Relaxed structures from a DFT study of CH3C(CH2)(O)C(CH2)CH2 adsorbed on Ru(10-11)

They can include metastable forms and reference structures, such as a clean host or a free molecule. Learned potentials proposed many of the starting structures, and made any amorphous part.

A slab (C6H9ORu56), relaxed in rev-vdW-DF2 with the first 28 atoms held:
72
Lattice="9.7555 0 0 -4.8777 9.4871 0 0 0 25" pbc="T T F"
Ru 3.493 0 6
Ru 8.371 1.355 6
Ru 3.493 2.711 6
Ru -1.385 4.066 6
Ru 3.493 5.421 6
Ru -1.385 6.777 6
Ru 3.493 8.132 6
Ru 0.866 0 6.343
Ru 5.743 1.355 6.343
Ru 0.866 2.711 6.343
Ru 5.744 4.066 6.343
Ru 0.866 5.421 6.343
Ru 5.744 6.777 6.343
Ru 0.866 8.132 6.343
Ru 7.241 0 8.058
Ru 2.363 1.355 8.058
Ru 7.241 2.711 8.058
Ru 2.363 4.066 8.058
Ru -2.515 5.421 8.058
Ru 2.363 6.777 8.058
Ru -2.515 8.132 8.058
Ru 4.614 0 8.401
Ru -0.264 1.355 8.401
Ru 4.614 2.711 8.401
Ru -0.264 4.066 8.401
Ru 4.614 5.421 8.401
Ru -0.264 6.777 8.401
Ru 4.614 8.132 8.401
Ru 1.232 2.721 10.137
Ru 6.104 6.781 10.144
Ru 1.229 0.005 10.154
Ru 6.106 1.348 10.152
Ru 6.088 4.073 10.152
Ru 1.214 5.431 10.157
Ru 1.235 8.153 10.161
Ru 8.369 0.013 10.458
Ru 3.463 1.358 10.49
Ru -1.404 2.733 10.475
Ru 3.46 4.052 10.498
Ru -1.42 5.446 10.494
Ru 3.471 6.77 10.473
Ru -1.404 8.136 10.493
Ru 5.065 -0.001 12.145
Ru 0.064 1.388 12.109
Ru 5.039 2.707 12.145
Ru 0.125 4.098 12.134
Ru 5.001 5.4 12.131
Ru 0.192 6.804 12.145
Ru 4.955 8.128 12.085
Ru 2.354 2.735 12.448
Ru 7.219 4.091 12.415
Ru 2.345 5.401 12.424
Ru 7.239 1.389 12.492
Ru -2.522 6.745 12.455
Ru 2.389 8.115 12.571
Ru -2.544 9.486 12.583
O 4.238 8.274 13.958
C 9.08 1.217 14.098
H 7.955 1.154 14.342
C -2.643 8.182 14.422
C 2.267 1.129 14.502
C -3.418 9.41 14.505
H -3.225 7.241 14.552
H -0.361 2.104 14.671
H 1.759 2.097 14.669
C 4.796 9.407 14.671
H -1.659 8.164 14.897
H 3.262 1.082 14.952
C 4.445 9.207 16.149
H 3.351 9.175 16.265
H 4.865 8.258 16.514
H -0.032 0.544 16.757

A slab (C6H9ORu56), relaxed in rev-vdW-DF2 with the first 28 atoms held:
72
Lattice="9.7555 0 0 -4.8777 9.4871 0 0 0 25" pbc="T T F"
Ru 3.493 0 6
Ru 8.371 1.355 6
Ru 3.493 2.711 6
Ru -1.385 4.066 6
Ru 3.493 5.421 6
Ru -1.385 6.777 6
Ru 3.493 8.132 6
Ru 0.866 0 6.343
Ru 5.743 1.355 6.343
Ru 0.866 2.711 6.343
Ru 5.744 4.066 6.343
Ru 0.866 5.421 6.343
Ru 5.744 6.777 6.343
Ru 0.866 8.132 6.343
Ru 7.241 0 8.058
Ru 2.363 1.355 8.058
Ru 7.241 2.711 8.058
Ru 2.363 4.066 8.058
Ru -2.515 5.421 8.058
Ru 2.363 6.777 8.058
Ru -2.515 8.132 8.058
Ru 4.614 0 8.401
Ru -0.264 1.355 8.401
Ru 4.614 2.711 8.401
Ru -0.264 4.066 8.401
Ru 4.614 5.421 8.401
Ru -0.264 6.777 8.401
Ru 4.614 8.132 8.401
Ru 1.221 0.014 10.147
Ru 6.106 1.371 10.147
Ru 6.104 6.779 10.132
Ru 1.208 8.143 10.145
Ru 1.227 2.717 10.151
Ru 6.093 4.071 10.169
Ru 1.229 5.424 10.158
Ru 8.336 0.007 10.478
Ru 3.488 1.341 10.457
Ru -1.398 2.739 10.505
Ru 3.477 4.062 10.485
Ru -1.385 5.414 10.499
Ru 3.484 6.77 10.485
Ru -1.405 8.127 10.488
Ru 5.008 0.004 12.131
Ru 0.138 1.335 12.138
Ru 0.095 6.813 12.139
Ru 5.011 8.144 12.128
Ru 4.975 2.698 12.156
Ru 0.166 4.063 12.21
Ru 5.003 5.401 12.174
Ru 7.237 1.359 12.421
Ru -2.529 6.811 12.412
Ru 2.351 8.182 12.404
Ru -2.54 9.48 12.415
Ru 7.246 4.055 12.455
Ru 2.379 5.561 12.491
Ru 2.325 2.675 12.564
O 3.918 2.79 13.929
C 1.416 3.667 14.259
H 0.393 4.153 14.314
C 5.054 4.923 14.26
C 2.518 4.644 14.464
H 6.005 4.429 14.574
C 2.232 6.025 14.645
C 3.896 4.026 14.714
H 5.038 5.893 14.787
H 1.371 2.793 14.929
H 1.224 6.321 14.946
H 3.026 6.693 14.991
C 4.048 3.601 16.179
H 4.999 3.065 16.311
H 3.228 2.932 16.478
H 4.042 4.484 16.834

A slab (C6H9ORu56), relaxed in rev-vdW-DF2 with the first 28 atoms held:
72
Lattice="9.7555 0 0 -4.8777 9.4871 0 0 0 25" pbc="T T F"
Ru 3.493 0 6
Ru 8.371 1.355 6
Ru 3.493 2.711 6
Ru -1.385 4.066 6
Ru 3.493 5.421 6
Ru -1.385 6.777 6
Ru 3.493 8.132 6
Ru 0.866 0 6.343
Ru 5.743 1.355 6.343
Ru 0.866 2.711 6.343
Ru 5.744 4.066 6.343
Ru 0.866 5.421 6.343
Ru 5.744 6.777 6.343
Ru 0.866 8.132 6.343
Ru 7.241 0 8.058
Ru 2.363 1.355 8.058
Ru 7.241 2.711 8.058
Ru 2.363 4.066 8.058
Ru -2.515 5.421 8.058
Ru 2.363 6.777 8.058
Ru -2.515 8.132 8.058
Ru 4.614 0 8.401
Ru -0.264 1.355 8.401
Ru 4.614 2.711 8.401
Ru -0.264 4.066 8.401
Ru 4.614 5.421 8.401
Ru -0.264 6.777 8.401
Ru 4.614 8.132 8.401
Ru 1.212 0.01 10.137
Ru 6.101 1.362 10.141
Ru 1.221 2.715 10.147
Ru 1.23 5.425 10.14
Ru 6.092 4.075 10.165
Ru 6.108 6.778 10.151
Ru 1.23 8.126 10.159
Ru 8.337 0.004 10.482
Ru 3.488 1.386 10.496
Ru 8.34 2.716 10.477
Ru 3.483 4.074 10.502
Ru -1.395 5.429 10.477
Ru 3.472 6.761 10.492
Ru -1.405 8.147 10.478
Ru 0.121 1.357 12.13
Ru 0.123 4.086 12.119
Ru 0.118 6.787 12.134
Ru 5.028 8.174 12.097
Ru 0.152 9.475 12.14
Ru 4.983 2.732 12.208
Ru 5.063 5.451 12.198
Ru 2.351 0.023 12.403
Ru 7.235 1.35 12.421
Ru 7.293 4.03 12.429
Ru -2.486 6.832 12.441
Ru 2.327 2.638 12.473
Ru 2.364 8.118 12.459
Ru 2.324 5.424 12.57
O 2.447 3.896 14.067
C 4.72 3.029 14.324
C 4.132 5.528 14.302
C 5.532 5.888 14.29
C 3.029 6.51 14.312
H 3.384 7.572 14.366
H 5.775 6.927 14.562
H 4.359 2.061 14.709
C 3.728 4.112 14.743
H 5.699 3.203 14.803
H 6.215 5.164 14.752
H 2.225 6.335 15.036
C 3.448 4.048 16.248
H 3.064 3.05 16.506
H 2.7 4.795 16.549
H 4.374 4.226 16.814

A slab (C6H9ORu56), relaxed in rev-vdW-DF2 with the first 28 atoms held:
72
Lattice="9.7555 0 0 -4.8777 9.4871 0 0 0 25" pbc="T T F"
Ru 3.493 0 6
Ru 8.371 1.355 6
Ru 3.493 2.711 6
Ru -1.385 4.066 6
Ru 3.493 5.421 6
Ru -1.385 6.777 6
Ru 3.493 8.132 6
Ru 0.866 0 6.343
Ru 5.743 1.355 6.343
Ru 0.866 2.711 6.343
Ru 5.744 4.066 6.343
Ru 0.866 5.421 6.343
Ru 5.744 6.777 6.343
Ru 0.866 8.132 6.343
Ru 7.241 0 8.058
Ru 2.363 1.355 8.058
Ru 7.241 2.711 8.058
Ru 2.363 4.066 8.058
Ru -2.515 5.421 8.058
Ru 2.363 6.777 8.058
Ru -2.515 8.132 8.058
Ru 4.614 0 8.401
Ru -0.264 1.355 8.401
Ru 4.614 2.711 8.401
Ru -0.264 4.066 8.401
Ru 4.614 5.421 8.401
Ru -0.264 6.777 8.401
Ru 4.614 8.132 8.401
Ru 1.226 2.729 10.147
Ru 6.112 6.787 10.129
Ru 1.221 0.014 10.151
Ru 6.112 1.354 10.166
Ru 6.091 4.074 10.152
Ru 1.231 5.418 10.157
Ru 1.219 8.141 10.153
Ru 8.353 0.008 10.472
Ru 3.475 1.348 10.465
Ru 8.339 2.721 10.511
Ru 3.487 4.086 10.466
Ru -1.417 5.418 10.488
Ru 3.479 6.782 10.49
Ru -1.412 8.122 10.486
Ru 0.171 1.377 12.149
Ru 4.95 2.691 12.079
Ru 4.969 5.439 12.142
Ru 0.155 6.773 12.145
Ru 4.998 8.162 12.135
Ru 0.126 9.46 12.132
Ru 0.182 4.064 12.155
Ru -2.517 6.803 12.411
Ru 2.341 8.161 12.42
Ru -2.534 9.466 12.421
Ru 7.238 1.371 12.514
Ru 7.241 4.08 12.534
Ru 2.367 5.467 12.491
Ru 2.354 2.7 12.559
O 4.055 2.745 13.904
C 4.283 5.158 14.127
H 3.159 5.216 14.356
C 6.698 2.127 14.502
C 6.249 3.533 14.517
C 4.722 3.786 14.666
C 7.189 4.585 14.689
H 4.686 5.989 14.73
H 5.937 1.411 14.84
H 7.673 1.971 14.991
H 6.837 5.585 14.96
H -1.562 4.348 15.05
C 4.317 3.596 16.132
H 3.224 3.686 16.222
H 4.618 2.602 16.492
H 4.791 4.362 16.764

A slab (C6H9ORu56), relaxed in rev-vdW-DF2 with the first 28 atoms held:
72
Lattice="9.7555 0 0 -4.8777 9.4871 0 0 0 25" pbc="T T F"
Ru 3.493 0 6
Ru 8.371 1.355 6
Ru 3.493 2.711 6
Ru -1.385 4.066 6
Ru 3.493 5.421 6
Ru -1.385 6.777 6
Ru 3.493 8.132 6
Ru 0.866 0 6.343
Ru 5.743 1.355 6.343
Ru 0.866 2.711 6.343
Ru 5.744 4.066 6.343
Ru 0.866 5.421 6.343
Ru 5.744 6.777 6.343
Ru 0.866 8.132 6.343
Ru 7.241 0 8.058
Ru 2.363 1.355 8.058
Ru 7.241 2.711 8.058
Ru 2.363 4.066 8.058
Ru -2.515 5.421 8.058
Ru 2.363 6.777 8.058
Ru -2.515 8.132 8.058
Ru 4.614 0 8.401
Ru -0.264 1.355 8.401
Ru 4.614 2.711 8.401
Ru -0.264 4.066 8.401
Ru 4.614 5.421 8.401
Ru -0.264 6.777 8.401
Ru 4.614 8.132 8.401
Ru 1.22 0.003 10.15
Ru 6.099 1.371 10.15
Ru 6.076 4.069 10.091
Ru 1.234 5.437 10.143
Ru 6.093 6.775 10.144
Ru 1.205 8.139 10.149
Ru 1.24 2.719 10.179
Ru 8.36 0.012 10.482
Ru 3.461 1.356 10.484
Ru -1.377 2.729 10.499
Ru 3.475 4.062 10.492
Ru -1.408 5.415 10.499
Ru 3.465 6.778 10.482
Ru -1.399 8.134 10.503
Ru 5.008 0.01 12.144
Ru 5.051 2.728 12.133
Ru 5.039 5.411 12.129
Ru 4.998 8.112 12.139
Ru 0.107 1.356 12.166
Ru 0.112 4.066 12.16
Ru 0.127 6.815 12.181
Ru 7.217 1.336 12.424
Ru 2.4 5.467 12.437
Ru -2.552 6.79 12.418
Ru 2.353 8.165 12.406
Ru -2.52 9.438 12.427
Ru 2.43 2.692 12.507
Ru 7.236 4.067 12.562
C 0.69 5.214 14.062
C -0.006 1.458 14.294
C -0.067 3.994 14.307
O 2.019 2.745 14.394
H 0.168 6.156 14.351
C -1.52 4.109 14.475
H 1.737 5.204 14.471
H 8.692 1.39 14.626
H 0.51 0.584 14.731
C 0.662 2.737 14.827
H -1.848 5.082 14.879
H 7.764 3.278 15.017
C 0.695 2.765 16.365
H 1.244 1.887 16.733
H 1.207 3.673 16.717
H -0.324 2.749 16.777
